Relaxed point defects in Sc4Hf3O12 (P-1)

Each is one defect in a periodic cell, named by the atoms that it adds and removes. Nearby atoms may have rearranged, and its site needn't be the most stable one. Unless it was free, the lattice is the bulk crystal's, which may come from another functional.

Sc in place of one O atom (Hf18O71Sc25, charge +3), relaxed in r2SCAN:
114
Lattice="-7.1892 6.068 -0.0024 1.984 2.3596 -11.8184 -4.0895 -12.127 0.0025" pbc="T T T"
O -2.816 -8.736 -11.57
O -1.666 -1.294 -11.378
O -4.89 3.36 -11.407
O -2.681 4.712 -11.381
O -3.885 -2.743 -11.336
Sc -5.755 -1.824 -11.212
Sc -0.818 3.859 -11.163
Sc 0.379 -1.925 -11.142
O -5.952 -4.526 -10.763
O -0.74 1.679 -10.763
Hf -4.836 1.33 -10.652
Hf 1.298 1.267 -10.749
O -6.868 1.776 -10.736
Hf -3.937 -4.636 -10.481
O -5.538 5.528 -9.951
O -3.229 -6.527 -9.903
O -4.495 -0.544 -9.937
Sc -2.707 -1.693 -9.654
Sc -3.811 4.327 -9.69
O -8.602 -3.887 -9.521
Sc -8.589 -1.804 -9.464
O -3.426 2.252 -9.478
O -2.473 -3.788 -9.32
O -6.491 -2.26 -9.271
O -0.259 -2.234 -9.155
O -1.176 3.788 -9.155
Hf -6.726 -4.319 -8.867
Hf -7.689 1.847 -8.843
Hf -1.526 1.801 -8.816
O -7.033 -6.291 -8.499
O -4.717 -4.757 -8.474
O -1.884 -0.197 -8.456
O -5.706 1.355 -8.453
O -7.888 -0.197 -8.366
O 0.422 1.312 -8.375
Sc -5.532 -0.747 -8.057
Sc -4.36 -6.879 -8.049
Sc -6.524 5.302 -8.028
O -2.605 -8.03 -7.76
O -3.756 -1.929 -7.788
O -4.756 4.136 -7.785
Sc -3.373 -3.804 -7.05
O -7.461 -4.126 -6.963
O -2.34 1.992 -6.963
Sc -4.466 2.249 -7.017
O -1.244 -4.064 -6.946
Sc -9.604 -3.863 -6.94
Hf -7.636 -6.667 -6.563
Hf -2.544 -0.643 -6.562
Hf -8.631 -0.648 -6.506
O -5.574 -7.365 -6.407
O -3.298 -5.874 -6.386
O -6.615 -1.373 -6.366
O -0.481 -1.289 -6.353
O -4.392 0.191 -6.373
O -5.4 6.246 -6.304
O -4.89 -3.902 -5.516
O -2.639 -2.407 -5.459
O -5.909 2.167 -5.469
O -3.888 -9.963 -5.419
O -8.803 -2.419 -5.398
O -3.672 3.715 -5.441
Hf -6.743 -3.121 -5.25
Hf -0.571 -3.074 -5.271
Hf -1.667 2.97 -5.289
Sc -4.78 -5.927 -4.877
O -6.922 -5.631 -4.861
O -7.951 0.403 -4.881
O -1.878 0.414 -4.904
Sc -5.83 0.098 -4.823
Sc 0.26 0.086 -4.78
O -4.61 -7.828 -4.013
O -5.548 -1.788 -4.028
O -6.546 4.276 -4.038
Sc -2.812 -8.97 -3.754
Sc -3.782 -2.955 -3.791
Sc -4.785 3.101 -3.776
O -9.672 -5.041 -3.374
O -3.539 -5.034 -3.44
O -1.241 -3.501 -3.374
O -4.599 0.992 -3.402
O -2.392 2.546 -3.4
O -7.373 -3.475 -3.316
Hf -1.579 -5.5 -3.014
Hf -7.667 -5.447 -2.957
Hf -2.638 0.491 -3.003
O -9.108 -1.411 -2.697
O -7.921 -7.494 -2.569
O -2.886 -1.479 -2.648
O -0.659 0.049 -2.527
Sc -5.823 -7.955 -2.318
O -5.801 -5.889 -2.29
O -6.876 0.106 -2.337
Sc -7.592 4.027 -2.167
Sc -6.497 -1.975 -2.122
O -3.849 -9.319 -1.851
O -4.778 -3.179 -1.865
O -5.796 2.889 -1.887
Hf -10.45 -5.205 -1.382
Hf -5.47 1.022 -1.154
O -2.351 -5.334 -1.082
O -8.454 -5.191 -1.064
Hf -4.4 -4.989 -1.07
O -3.413 0.666 -1.104
Sc -3.493 -1.809 -0.664
Sc -9.46 -1.442 -0.675
Sc -8.604 -7.981 -0.599
O -6.406 5.066 -0.482
O -6.5 -8.584 -0.408
O -7.649 -2.371 -0.417
O -1.448 -2.418 -0.439
O -5.401 -1.003 -0.41
O -4.317 -7.067 -0.264
Sc -4.547 -9.102 0.003

Sc in place of one O atom (Hf18O71Sc25, charge +5), loosely relaxed in r2SCAN:
114
Lattice="-7.1892 6.068 -0.0024 1.984 2.3596 -11.8184 -4.0895 -12.127 0.0025" pbc="T T T"
O -3.738 -2.788 -11.475
O -1.648 -1.31 -11.499
O -8.034 -1.153 -11.505
O -4.906 3.314 -11.483
O -2.934 -8.841 -11.393
Sc -5.589 -2.29 -11.37
O -2.765 4.803 -11.444
Sc 0.405 -1.872 -11.224
Sc -0.788 4.136 -11.229
Hf -4.686 1.35 -10.877
Hf -3.763 -4.857 -10.832
O -5.797 -4.384 -10.809
O -0.856 1.559 -10.783
Hf 1.19 1.236 -10.663
O -6.855 1.569 -10.664
Sc -6.813 -0.383 -10.054
O -3.647 -6.657 -9.976
O -4.615 -0.545 -9.959
O -5.503 5.475 -9.959
Sc -2.642 -1.758 -9.751
Sc -2.047 -7.917 -9.734
Sc -3.723 4.301 -9.699
O -2.396 -3.903 -9.582
O -8.655 -3.865 -9.445
O -3.575 2.157 -9.416
O -6.424 -2.221 -9.306
O -0.328 -2.181 -9.236
O -1.438 3.788 -9.236
Hf -6.687 -4.259 -8.885
Hf -1.592 1.79 -8.884
Hf -0.572 -4.072 -8.741
O -8.266 -0.167 -8.708
O -6.991 -6.271 -8.473
O -1.947 -0.201 -8.536
O 0.391 1.294 -8.504
O -4.755 -4.715 -8.358
O -5.944 1.103 -8.253
Sc -4.619 -6.814 -8.064
Sc -6.474 5.306 -8.075
O -2.788 -7.993 -7.835
O -3.571 -1.996 -7.808
Sc -5.232 -0.869 -7.848
O -4.771 4.08 -7.808
Sc -9.556 -3.826 -7.136
O -7.42 -4.027 -7.023
Sc -3.483 -3.872 -6.954
O -2.346 1.874 -6.962
Sc -4.502 2.179 -7.039
O -1.346 -4.172 -6.905
Hf -8.717 -0.575 -6.664
Hf -7.652 -6.76 -6.569
Hf -2.431 -0.573 -6.577
O -6.656 -1.291 -6.475
O -0.457 -1.294 -6.421
O -5.389 6.274 -6.383
O -5.626 -7.416 -6.344
O -3.381 -5.915 -6.317
O -4.324 0.139 -6.277
O -3.853 -9.916 -5.562
O -8.807 -2.356 -5.582
O -5.978 2.175 -5.474
O -3.697 3.607 -5.482
O -4.928 -3.906 -5.449
O -2.628 -2.357 -5.433
Hf -6.771 -3.043 -5.334
Hf -0.616 -3.026 -5.252
Hf -1.664 2.894 -5.274
O -7.032 -5.671 -4.909
O -8.034 0.304 -4.909
O -1.766 0.472 -4.87
Sc -4.863 -5.96 -4.794
Sc -5.907 0.137 -4.784
Sc 0.315 0.188 -4.843
O -5.586 -1.76 -4.086
O -6.622 4.374 -4.055
Sc -2.722 -8.899 -3.998
O -4.577 -7.878 -3.938
Sc -3.814 -2.899 -3.805
Sc -4.851 3.139 -3.813
O -7.509 -3.427 -3.458
O -3.565 -5.018 -3.358
O -1.21 -3.529 -3.368
O -4.621 1.05 -3.386
O -2.342 2.566 -3.359
O -9.875 -4.786 -3.241
Hf -7.831 -5.407 -3.054
Hf -1.574 -5.524 -3.049
Hf -2.636 0.552 -2.971
O -7.985 -7.453 -2.69
O -9.193 -1.457 -2.685
O -2.81 -1.459 -2.664
O -5.939 -5.752 -2.415
O -6.87 0.099 -2.43
Sc -5.902 -7.853 -2.276
O -0.728 0.191 -2.297
Sc -6.562 -2.003 -2.186
Sc -0.474 -1.954 -2.181
O -4.815 -3.136 -1.936
O -5.849 2.972 -1.931
Hf -4.358 -4.979 -1.26
Hf -5.449 1.108 -1.249
O -8.567 -5.383 -1.108
O -2.306 -5.426 -1.059
Hf -10.609 -5.145 -1.052
O -3.418 0.754 -1.103
Sc -8.656 -7.882 -0.677
O -4.416 -7.161 -0.692
Sc -3.473 -1.81 -0.7
Sc -9.592 -1.469 -0.737
O -5.379 -0.974 -0.555
O -6.624 -8.512 -0.51
O -7.668 -2.449 -0.442
O -1.433 -2.423 -0.441
O -6.445 5.12 -0.392

Sc in place of one O atom (Hf18O71Sc25, charge -1), loosely relaxed in r2SCAN:
114
Lattice="-7.1892 6.068 -0.0024 1.984 2.3596 -11.8184 -4.0895 -12.127 0.0025" pbc="T T T"
O -2.861 -8.802 -11.403
O -3.9 -2.733 -11.392
O -7.852 -1.277 -11.372
O -1.671 -1.292 -11.384
O -4.935 3.328 -11.393
O -2.737 4.768 -11.396
Sc -5.789 -1.889 -11.182
Sc 0.363 -1.914 -11.165
Sc -0.668 4.156 -11.17
O -5.947 -4.475 -10.817
O -0.79 1.579 -10.763
Hf -3.894 -4.781 -10.71
Hf -4.921 1.304 -10.694
Hf 1.256 1.284 -10.733
O -6.973 1.565 -10.724
O -4.52 -0.538 -9.952
O -3.418 -6.619 -9.944
O -5.499 5.529 -9.949
Sc -1.712 -7.8 -9.693
Sc -2.785 -1.691 -9.733
Sc -3.775 4.299 -9.697
O -8.64 -3.847 -9.457
O -3.498 2.215 -9.453
O -2.483 -3.825 -9.423
O -6.371 -2.31 -9.211
O -0.202 -2.28 -9.178
O -1.27 3.785 -9.21
Hf -6.72 -4.286 -8.93
Hf -1.568 1.803 -8.874
Hf -7.725 1.797 -8.823
O -7.001 -6.318 -8.515
O -4.754 -4.817 -8.533
O -1.905 -0.199 -8.519
O -7.963 -0.252 -8.445
O -5.75 1.342 -8.42
O 0.398 1.306 -8.431
Sc -5.564 -0.765 -8.055
Sc -6.515 5.31 -8.086
Sc -4.469 -6.853 -8.036
O -2.721 -8.043 -7.757
O -3.748 -1.815 -7.818
O -4.758 4.143 -7.772
Sc -3.415 -3.764 -7.415
O -7.38 -4.229 -6.998
Sc -9.557 -3.889 -7.028
O -2.358 1.97 -6.972
Sc -4.481 2.248 -7.016
O -1.216 -3.901 -6.935
Hf -7.612 -6.641 -6.585
Hf -8.632 -0.875 -6.571
Hf -2.56 -0.565 -6.572
O -6.549 -1.479 -6.39
O -0.487 -1.086 -6.387
O -5.603 -7.349 -6.34
O -4.417 0.229 -6.335
O -5.395 6.264 -6.341
O -3.906 -9.913 -5.518
O -4.741 -4.038 -5.472
O -8.702 -2.656 -5.437
O -2.633 -2.283 -5.431
O -5.937 2.207 -5.44
O -3.688 3.7 -5.432
Hf -0.482 -2.834 -5.316
Sc -2.529 -4.68 -5.194
Hf -6.662 -3.253 -5.249
Hf -1.707 2.942 -5.234
O -7.03 -5.584 -4.869
O -7.974 0.166 -4.887
O -1.874 0.528 -4.865
Sc -5.894 0.082 -4.797
Sc 0.295 0.238 -4.785
Sc -4.926 -6.022 -4.581
O -4.643 -7.918 -3.97
O -5.561 -1.797 -4.042
O -6.543 4.418 -4.01
Sc -2.802 -8.903 -3.806
Sc -3.822 -2.849 -3.691
Sc -4.794 3.119 -3.74
O -1.234 -3.574 -3.531
O -9.695 -4.933 -3.404
O -4.585 1.01 -3.389
O -7.264 -3.539 -3.286
O -2.396 2.583 -3.307
O -3.585 -4.969 -3.226
Hf -7.765 -5.491 -2.932
Hf -8.744 0.469 -2.906
Hf -2.619 0.563 -2.939
O -8.04 -7.491 -2.589
O -9.01 -1.513 -2.581
O -2.782 -1.451 -2.576
O -5.814 -5.948 -2.38
O -6.797 0.11 -2.371
O -0.674 0.181 -2.4
Sc -0.466 -1.969 -2.178
Sc -5.564 -8.047 -2.083
Sc -6.565 -1.976 -2.113
O -3.813 -9.206 -1.853
O -5.887 2.886 -1.903
O -4.815 -3.105 -1.8
Hf -4.375 -4.999 -1.151
O -8.526 -5.246 -1.066
Hf -10.57 -4.971 -1.129
O -3.385 0.774 -1.056
Hf -5.443 1.05 -1.119
O -2.331 -5.347 -1.005
Sc -8.679 -7.898 -0.647
Sc -9.681 -1.803 -0.612
Sc -3.516 -1.812 -0.614
O -6.464 5.101 -0.455
O -6.605 -8.506 -0.398
O -4.403 -7.03 -0.408
O -7.62 -2.405 -0.412
O -1.449 -2.444 -0.434
O -5.404 -0.955 -0.386

Sc in place of one O atom (Hf18O71Sc25, charge -3), loosely relaxed in r2SCAN:
114
Lattice="-7.1892 6.068 -0.0024 1.984 2.3596 -11.8184 -4.0895 -12.127 0.0025" pbc="T T T"
O -7.86 -1.264 -11.458
O -2.851 -8.815 -11.418
O -3.875 -2.728 -11.444
O -1.638 -1.28 -11.423
O -4.904 3.313 -11.383
O -2.724 4.81 -11.393
Sc -5.77 -1.873 -11.252
Sc 0.434 -1.874 -11.162
Sc -0.653 4.183 -11.207
O -5.914 -4.395 -10.807
O -0.792 1.595 -10.77
Hf -3.884 -4.767 -10.669
Hf -4.883 1.258 -10.676
Hf 1.268 1.311 -10.671
O -6.921 1.494 -10.725
O -3.456 -6.661 -10.027
O -4.435 -0.58 -9.961
O -5.476 5.533 -9.924
Sc -1.669 -7.789 -9.706
Sc -2.683 -1.765 -9.732
O -2.386 -3.829 -9.612
Sc -3.691 4.361 -9.619
O -8.641 -3.815 -9.403
O -3.501 2.172 -9.42
O -6.559 -2.09 -9.341
O -1.377 3.801 -9.258
O -0.23 -2.281 -9.232
Hf -6.676 -4.072 -8.888
Hf -7.728 1.793 -8.861
Hf -1.567 1.8 -8.887
O -4.645 -4.781 -8.57
O -1.769 -0.224 -8.534
O -8.269 -0.134 -8.525
O 0.411 1.326 -8.485
O -7.022 -6.177 -8.361
O -5.783 1.222 -8.405
Sc -4.446 -6.909 -8.132
Sc -6.594 5.295 -8.091
Sc -5.436 -0.967 -8
O -2.702 -7.993 -7.791
O -3.561 -1.891 -7.837
O -4.839 4.002 -7.834
Sc -9.554 -3.821 -7.055
O -1.354 -4.137 -6.956
O -2.311 1.801 -6.957
Sc -4.509 2.108 -7.032
Sc -3.62 -3.708 -6.88
Sc -5.853 -5.096 -6.658
Hf -1.63 -6.527 -6.587
Hf -2.471 -0.56 -6.598
O -5.689 -7.541 -6.47
Hf -3.725 5.224 -6.54
O -0.508 -1.353 -6.398
O -6.758 -0.971 -6.393
O -5.493 6.199 -6.386
O -3.545 -5.851 -6.34
O -4.36 0.137 -6.304
O -3.871 -9.985 -5.483
O -8.816 -2.308 -5.482
O -6.009 2.164 -5.479
O -2.669 -2.332 -5.399
O -3.719 3.449 -5.431
Hf -6.75 -2.76 -5.35
Hf -1.639 2.944 -5.271
Hf -0.694 -3.14 -5.239
O -4.906 -3.927 -5.126
O -6.978 -5.929 -4.863
Sc 0.288 0.119 -4.806
O -1.826 0.4 -4.845
O -8.157 0.56 -4.834
Sc -5.943 0.177 -4.743
Sc -4.835 -5.943 -4.436
O -4.503 -7.906 -4.042
O -5.408 -1.641 -4.016
O -6.646 4.292 -4.044
Sc -2.716 -9.006 -3.816
Sc -3.788 -2.908 -3.714
Sc -4.88 3.137 -3.743
O -9.681 -5.024 -3.448
O -7.371 -3.502 -3.432
O -4.563 1.092 -3.372
O -1.27 -3.464 -3.281
O -2.242 2.571 -3.308
O -3.5 -5.013 -3.143
Hf -7.718 -5.499 -3.026
Hf -2.609 0.574 -2.95
Hf -8.725 0.572 -2.875
O -8.079 -7.492 -2.635
O -9.001 -1.433 -2.645
O -2.825 -1.414 -2.55
O -5.785 -5.936 -2.396
O -6.79 0.166 -2.4
O -0.665 0.178 -2.377
Sc -6.579 -1.974 -2.206
Sc -5.473 -8.055 -2.106
Sc -7.622 4.147 -2.12
O -3.735 -9.219 -1.916
O -5.893 2.907 -1.865
O -4.835 -3.139 -1.846
O -8.491 -5.256 -1.118
Hf -10.536 -4.982 -1.129
Hf -4.348 -5.002 -1.106
O -3.374 0.805 -1.059
Hf -5.424 1.083 -1.088
O -2.273 -5.365 -0.957
Sc -9.646 -1.784 -0.654
Sc -8.631 -7.84 -0.643
Sc -3.517 -1.803 -0.632
O -6.59 -8.473 -0.453
O -4.363 -7.046 -0.472
O -7.584 -2.412 -0.466
O -1.427 -2.411 -0.398
O -5.389 -0.944 -0.408
O -6.429 5.119 -0.42

Sc in place of one O atom (Hf18O71Sc25, charge +2, atomic moments summing to 0.8 μB), loosely relaxed in r2SCAN:
114
Lattice="-7.1892 6.068 -0.0024 1.984 2.3596 -11.8184 -4.0895 -12.127 0.0025" pbc="T T T"
Sc -2.472 -6.765 -11.787
O -2.862 -8.797 -11.537
O -1.67 -1.292 -11.371
O -4.891 3.363 -11.409
O -2.685 4.717 -11.383
O -3.893 -2.729 -11.334
Sc -5.777 -1.822 -11.21
Sc -0.787 3.88 -11.166
Sc 0.375 -1.921 -11.141
O -5.949 -4.533 -10.768
Hf 1.29 1.278 -10.753
O -0.765 1.653 -10.758
Hf -4.844 1.33 -10.657
O -6.868 1.79 -10.743
Hf -3.925 -4.677 -10.542
O -3.229 -6.549 -9.877
O -4.504 -0.539 -9.929
O -5.549 5.523 -9.949
Sc -2.728 -1.707 -9.66
Sc -3.815 4.33 -9.698
O -8.602 -3.903 -9.503
Sc -8.587 -1.817 -9.458
O -3.442 2.252 -9.467
O -2.477 -3.804 -9.344
O -6.488 -2.266 -9.255
O -0.262 -2.243 -9.151
O -1.184 3.784 -9.156
Hf -6.709 -4.321 -8.872
Hf -7.703 1.835 -8.855
Hf -1.534 1.798 -8.825
O -7.041 -6.292 -8.507
O -4.714 -4.768 -8.474
O -1.895 -0.203 -8.458
O -5.718 1.351 -8.451
O 0.409 1.309 -8.366
O -7.891 -0.205 -8.347
Sc -4.352 -6.878 -8.061
Sc -5.538 -0.748 -8.053
Sc -6.531 5.298 -8.031
O -3.759 -1.934 -7.787
O -4.759 4.138 -7.786
O -2.605 -8.041 -7.743
Sc -3.377 -3.812 -7.064
O -7.456 -4.139 -6.963
O -1.247 -4.045 -6.957
O -2.344 1.987 -6.961
Sc -4.468 2.25 -7.025
Sc -9.603 -3.87 -6.943
Hf -7.636 -6.658 -6.57
Hf -2.543 -0.643 -6.562
Hf -8.633 -0.665 -6.493
O -5.581 -7.354 -6.416
O -3.294 -5.875 -6.385
O -6.615 -1.378 -6.358
O -0.482 -1.287 -6.353
O -4.394 0.19 -6.374
O -5.404 6.243 -6.301
O -4.89 -3.897 -5.522
O -2.64 -2.407 -5.458
O -5.909 2.171 -5.472
O -3.895 -9.961 -5.425
O -8.796 -2.433 -5.392
O -3.674 3.721 -5.447
Hf -0.572 -3.069 -5.271
Hf -1.668 2.987 -5.295
Hf -6.747 -3.132 -5.243
Sc -4.783 -5.92 -4.879
O -6.925 -5.624 -4.865
O -7.952 0.414 -4.884
O -1.878 0.401 -4.9
Sc -5.831 0.102 -4.819
Sc 0.262 0.098 -4.765
O -4.609 -7.815 -4.037
O -5.552 -1.785 -4.027
O -6.541 4.283 -4.039
Sc -3.785 -2.95 -3.791
Sc -4.775 3.105 -3.776
Sc -2.826 -8.973 -3.742
O -3.53 -5.026 -3.457
O -9.665 -5.027 -3.381
O -1.232 -3.49 -3.37
O -4.594 0.999 -3.408
O -2.381 2.553 -3.408
O -7.353 -3.486 -3.306
Hf -7.678 -5.461 -2.956
Hf -1.575 -5.49 -3.009
Hf -2.628 0.497 -2.996
O -2.899 -1.472 -2.65
O -9.089 -1.406 -2.709
O -7.905 -7.502 -2.574
O -0.668 0.063 -2.507
Sc -5.774 -7.967 -2.297
O -5.793 -5.89 -2.305
O -6.868 0.115 -2.342
Sc -7.569 4.047 -2.158
Sc -6.505 -1.972 -2.12
O -3.865 -9.284 -1.896
O -4.781 -3.176 -1.865
O -5.787 2.889 -1.895
Hf -10.448 -5.184 -1.328
O -2.354 -5.312 -1.089
O -8.442 -5.202 -1.062
Hf -4.411 -4.99 -1.065
O -3.411 0.677 -1.102
Hf -5.462 1.029 -1.149
Sc -3.495 -1.812 -0.662
Sc -9.474 -1.431 -0.681
Sc -8.589 -7.979 -0.606
O -6.399 5.043 -0.467
O -6.481 -8.58 -0.4
O -7.648 -2.365 -0.413
O -1.45 -2.417 -0.446
O -5.402 -0.998 -0.41
O -4.331 -7.038 -0.286

Sc in place of one O atom (Hf18O71Sc25, charge +4, atomic moments summing to 0.5 μB), loosely relaxed in r2SCAN:
114
Lattice="-7.1892 6.068 -0.0024 1.984 2.3596 -11.8184 -4.0895 -12.127 0.0025" pbc="T T T"
O -2.718 -8.705 -11.55
O -1.659 -1.296 -11.396
O -4.891 3.352 -11.389
O -2.669 4.699 -11.375
O -3.862 -2.742 -11.332
Sc -5.672 -1.844 -11.21
Sc -0.808 3.852 -11.166
Sc 0.384 -1.924 -11.143
O -5.925 -4.535 -10.768
O -0.712 1.698 -10.77
Hf 1.313 1.246 -10.743
O -6.888 1.746 -10.736
Hf -4.844 1.324 -10.645
Hf -3.918 -4.615 -10.44
O -3.237 -6.52 -9.91
O -4.473 -0.553 -9.947
O -5.527 5.519 -9.947
Sc -3.795 4.317 -9.675
Sc -2.665 -1.69 -9.649
O -8.609 -3.896 -9.503
Sc -8.662 -1.814 -9.464
O -3.424 2.242 -9.473
O -2.467 -3.781 -9.296
O -6.526 -2.246 -9.333
O -0.269 -2.233 -9.16
O -1.174 3.791 -9.16
Hf -6.729 -4.319 -8.872
Hf -7.68 1.845 -8.837
Hf -1.52 1.804 -8.814
O -7.005 -6.293 -8.487
O -4.719 -4.745 -8.461
O -1.875 -0.194 -8.453
O -5.704 1.345 -8.459
O -7.915 -0.203 -8.402
O 0.424 1.306 -8.376
Sc -5.522 -0.756 -8.073
Sc -4.399 -6.87 -8.029
Sc -6.517 5.302 -8.028
O -2.609 -8.023 -7.775
O -3.756 -1.933 -7.796
O -4.746 4.136 -7.781
O -7.453 -4.122 -6.966
Sc -3.376 -3.803 -7.035
O -2.33 2.01 -6.969
Sc -4.454 2.248 -7.023
O -1.245 -4.102 -6.937
Sc -9.603 -3.864 -6.941
Hf -2.544 -0.646 -6.567
Hf -7.629 -6.671 -6.55
Hf -8.629 -0.618 -6.518
O -5.568 -7.368 -6.382
O -3.307 -5.877 -6.374
O -6.615 -1.368 -6.391
O -0.481 -1.296 -6.358
O -4.386 0.191 -6.386
O -5.397 6.247 -6.309
O -4.896 -3.907 -5.497
O -2.643 -2.409 -5.466
O -5.905 2.171 -5.479
O -3.874 -9.96 -5.415
O -8.803 -2.401 -5.415
O -3.665 3.71 -5.428
Hf -6.752 -3.108 -5.257
Hf -0.569 -3.075 -5.28
Hf -1.659 2.95 -5.276
Sc -4.782 -5.935 -4.86
Sc -5.824 0.099 -4.854
O -7.936 0.407 -4.884
O -1.879 0.435 -4.917
O -6.929 -5.637 -4.836
Sc 0.258 0.079 -4.8
O -4.609 -7.843 -3.974
O -5.572 -1.782 -4.032
O -6.548 4.271 -4.036
Sc -2.772 -8.969 -3.761
Sc -3.803 -2.951 -3.794
Sc -4.799 3.098 -3.783
O -9.689 -5.068 -3.389
O -3.562 -5.029 -3.387
O -1.259 -3.489 -3.39
O -4.617 0.983 -3.409
O -2.396 2.539 -3.382
O -7.426 -3.457 -3.327
Hf -1.568 -5.482 -3.032
Hf -2.672 0.481 -3.021
Hf -7.688 -5.42 -2.944
O -2.909 -1.484 -2.652
O -9.096 -1.382 -2.726
O -7.94 -7.481 -2.552
O -0.683 0.03 -2.544
Sc -5.885 -7.927 -2.337
O -5.836 -5.869 -2.259
O -6.894 0.114 -2.308
Sc -7.597 4.001 -2.171
Sc -6.523 -1.966 -2.126
O -4.806 -3.167 -1.868
O -5.8 2.88 -1.883
O -3.639 -9.305 -1.745
Hf -10.489 -5.248 -1.43
O -2.332 -5.347 -1.081
Hf -4.386 -4.969 -1.104
O -3.41 0.654 -1.105
Hf -5.474 1.014 -1.141
O -8.509 -5.145 -1.037
Sc -3.498 -1.8 -0.668
Sc -9.471 -1.396 -0.723
Sc -8.615 -7.999 -0.586
O -6.406 5.044 -0.485
O -6.476 -8.633 -0.441
O -7.688 -2.388 -0.413
O -1.45 -2.425 -0.44
O -5.414 -1.01 -0.407
O -4.308 -7.054 -0.252
Sc -4.559 -9.065 -0.011

Sc in place of one O atom (Hf18O71Sc25, charge -2, atomic moments summing to 0.8 μB), loosely relaxed in r2SCAN:
114
Lattice="-7.1892 6.068 -0.0024 1.984 2.3596 -11.8184 -4.0895 -12.127 0.0025" pbc="T T T"
O -2.867 -8.813 -11.399
O -3.906 -2.731 -11.393
O -7.858 -1.278 -11.364
O -1.672 -1.302 -11.38
O -4.934 3.322 -11.394
O -2.744 4.77 -11.405
Sc -5.796 -1.892 -11.18
Sc 0.362 -1.927 -11.17
Sc -0.664 4.162 -11.167
O -5.963 -4.462 -10.83
O -0.798 1.573 -10.767
Hf -3.903 -4.779 -10.705
Hf -4.923 1.301 -10.689
Hf 1.247 1.281 -10.725
O -6.974 1.574 -10.722
O -3.419 -6.619 -9.959
O -5.494 5.522 -9.954
O -4.525 -0.541 -9.944
Sc -2.79 -1.696 -9.725
Sc -3.766 4.296 -9.701
Sc -1.691 -7.794 -9.643
O -3.498 2.209 -9.456
O -8.652 -3.855 -9.431
O -2.479 -3.824 -9.434
O -6.39 -2.302 -9.212
O -0.199 -2.278 -9.178
O -1.288 3.785 -9.229
Hf -6.72 -4.283 -8.934
Hf -1.564 1.808 -8.875
Hf -7.732 1.796 -8.811
O -4.757 -4.786 -8.579
O -7.003 -6.314 -8.533
O -1.909 -0.198 -8.52
O 0.397 1.294 -8.452
O -7.96 -0.235 -8.43
O -5.751 1.348 -8.418
Sc -6.509 5.309 -8.086
Sc -4.461 -6.833 -8.036
Sc -5.577 -0.766 -8.047
O -3.747 -1.821 -7.813
O -4.746 4.147 -7.778
O -2.804 -8.053 -7.745
Sc -3.417 -3.787 -7.412
Sc -9.522 -3.869 -7.059
O -7.334 -4.273 -6.986
O -2.358 1.973 -6.977
Sc -4.479 2.256 -7.017
O -1.236 -3.877 -6.936
Hf -7.6 -6.626 -6.59
Hf -2.556 -0.568 -6.573
Hf -8.681 -0.891 -6.543
O -6.536 -1.491 -6.382
O -0.483 -1.093 -6.388
O -5.391 6.264 -6.351
O -5.603 -7.348 -6.344
O -4.408 0.236 -6.346
O -3.91 -9.905 -5.524
O -4.725 -4.032 -5.484
O -8.683 -2.676 -5.433
O -2.626 -2.259 -5.406
O -5.92 2.224 -5.442
O -3.686 3.705 -5.433
Hf -6.643 -3.251 -5.251
Hf -0.485 -2.847 -5.305
Sc -2.53 -4.711 -5.203
Hf -1.71 2.941 -5.234
O -7.019 -5.603 -4.857
O -7.892 0.219 -4.906
O -1.87 0.542 -4.867
Sc -5.872 0.076 -4.805
Sc 0.308 0.245 -4.8
Sc -4.897 -6.027 -4.593
O -4.672 -7.925 -3.96
O -5.539 -1.799 -4.032
O -6.548 4.422 -4.006
Sc -2.82 -8.876 -3.829
Sc -3.802 -2.85 -3.686
Sc -4.792 3.123 -3.742
O -1.258 -3.576 -3.521
O -9.69 -4.925 -3.417
O -4.586 1.01 -3.384
O -7.229 -3.547 -3.284
O -2.415 2.586 -3.303
O -3.6 -4.964 -3.223
Hf -7.766 -5.485 -2.937
Hf -8.761 0.432 -2.946
Hf -2.617 0.566 -2.937
O -8.05 -7.485 -2.586
O -8.988 -1.545 -2.561
O -2.784 -1.445 -2.567
O -5.817 -5.953 -2.369
O -6.805 0.103 -2.366
O -0.678 0.186 -2.393
Sc -0.475 -1.974 -2.182
Sc -5.573 -8.044 -2.078
Sc -6.565 -1.977 -2.11
O -5.893 2.884 -1.906
O -3.824 -9.206 -1.849
O -4.807 -3.105 -1.795
Hf -4.372 -5.003 -1.151
O -8.534 -5.232 -1.071
Hf -10.579 -4.966 -1.118
O -3.387 0.779 -1.057
Hf -5.448 1.047 -1.127
O -2.33 -5.353 -1.021
Sc -8.689 -7.9 -0.649
Sc -9.683 -1.81 -0.604
Sc -3.517 -1.82 -0.611
O -6.616 -8.499 -0.397
O -4.403 -7.032 -0.405
O -7.617 -2.408 -0.401
O -1.452 -2.448 -0.43
O -5.403 -0.957 -0.385
O -6.466 5.101 -0.447
